Relaxed point defects in Ca3CuAg (Pmc21)

Each is one defect in a periodic cell, named by the atoms that it adds and removes. Nearby atoms may have rearranged, and its site needn't be the most stable one. Unless it was free, the lattice is the bulk crystal's, which may come from another functional.

One Cu vacancy (Ag12Ca36Cu11), relaxed in r2SCAN+rVV10:
59
Lattice="0 7.912 -7.9247 0 -15.824 0 -12.943 0 0" pbc="T T T"
Ca 0 -1.989 -7.916
Ca -8.641 -1.935 -7.92
Ca -4.302 -1.935 -7.92
Ca 0 5.983 -7.918
Ag -8.632 -4.999 -6.98
Ag -4.311 -4.999 -6.98
Ag 0 -5.006 -7.003
Ag -8.632 2.905 -6.985
Ag -4.311 2.905 -6.985
Ag 0 2.972 -6.913
Ca -10.775 -7.3 -6.608
Ca -6.471 -7.293 -6.595
Ca -2.168 -7.3 -6.608
Ca -10.779 0.621 -6.564
Ca -6.471 0.611 -6.605
Ca -2.164 0.621 -6.564
Ca -6.471 -3.25 -5.288
Ca -10.789 -3.245 -5.283
Ca -2.154 -3.245 -5.283
Ca -10.775 4.655 -5.289
Ca -6.471 4.654 -5.295
Ca -2.168 4.655 -5.289
Cu -8.609 -8.935 -4.925
Cu -4.334 -8.935 -4.925
Cu 0 -8.912 -4.902
Cu -8.627 -1.018 -4.914
Cu -4.315 -1.018 -4.914
Cu 0 -1.019 -4.932
Ca -8.642 -5.963 -3.955
Ca -4.301 -5.963 -3.955
Ca 0 -5.961 -4.034
Ca -8.619 1.936 -3.955
Ca -4.324 1.936 -3.955
Ca 0 1.94 -3.94
Ag -8.603 -10.842 -3.026
Ag -4.34 -10.842 -3.026
Ag 0 -10.802 -3.008
Ag -8.629 -2.915 -3.019
Ag -4.314 -2.915 -3.019
Ag 0 -2.923 -3.02
Ca -10.722 -8.574 -2.699
Ca -2.221 -8.574 -2.699
Ca -6.471 -8.524 -2.638
Ca -10.787 -0.621 -2.639
Ca -6.471 -0.621 -2.638
Ca -2.156 -0.621 -2.639
Ca -10.776 -12.579 -1.325
Ca -6.471 -12.578 -1.308
Ca -2.167 -12.579 -1.325
Ca -6.471 -4.676 -1.321
Ca -10.79 -4.649 -1.309
Ca -2.153 -4.649 -1.309
Cu -8.624 -14.812 -0.955
Cu -4.319 -14.812 -0.955
Cu 0 -14.809 -0.957
Cu -8.666 -6.897 -0.957
Cu -4.277 -6.897 -0.957
Ca -8.623 -1.945 -0.001
Ca -4.32 -1.945 -0.001
